Relaxed crystal structures

MnCo3Ga2 (Cmmm), relaxed in r2SCAN:
{"group": "Cmmm", "cell": {"a": 3.989, "b": 11.938, "c": 2.967}, "sites": [["Mn", "2a", 0, 0, 0], ["Co", "2c", 0.5, 0, 0.5], ["Co", "4j", 0, 0.1702, 0.5], ["Ga", "4i", 0, 0.339, 0]]}

Mn2CoGa (P4/mmm), relaxed in r2SCAN:
{"group": "P4/mmm", "cell": {"a": 4.066, "c": 3.144}, "sites": [["Ga", "1a", 0, 0, 0], ["Co", "1c", 0.5, 0.5, 0], ["Mn", "2e", 0, 0.5, 0.5]]}

Mn3Co (Immm), relaxed in r2SCAN:
{"group": "Immm", "cell": {"a": 3.098, "b": 4.117, "c": 8.112}, "sites": [["Mn", "2a", 0, 0, 0], ["Mn", "4j", 0.5, 0, 0.2535], ["Co", "2c", 0.5, 0.5, 0]]}

MnGa (Pmma), relaxed in r2SCAN:
{"group": "Pmma", "cell": {"a": 4.455, "b": 2.805, "c": 4.566}, "sites": [["Mn", "2e", 0.25, 0, 0.3103], ["Ga", "2f", 0.25, 0.5, 0.8089]]}
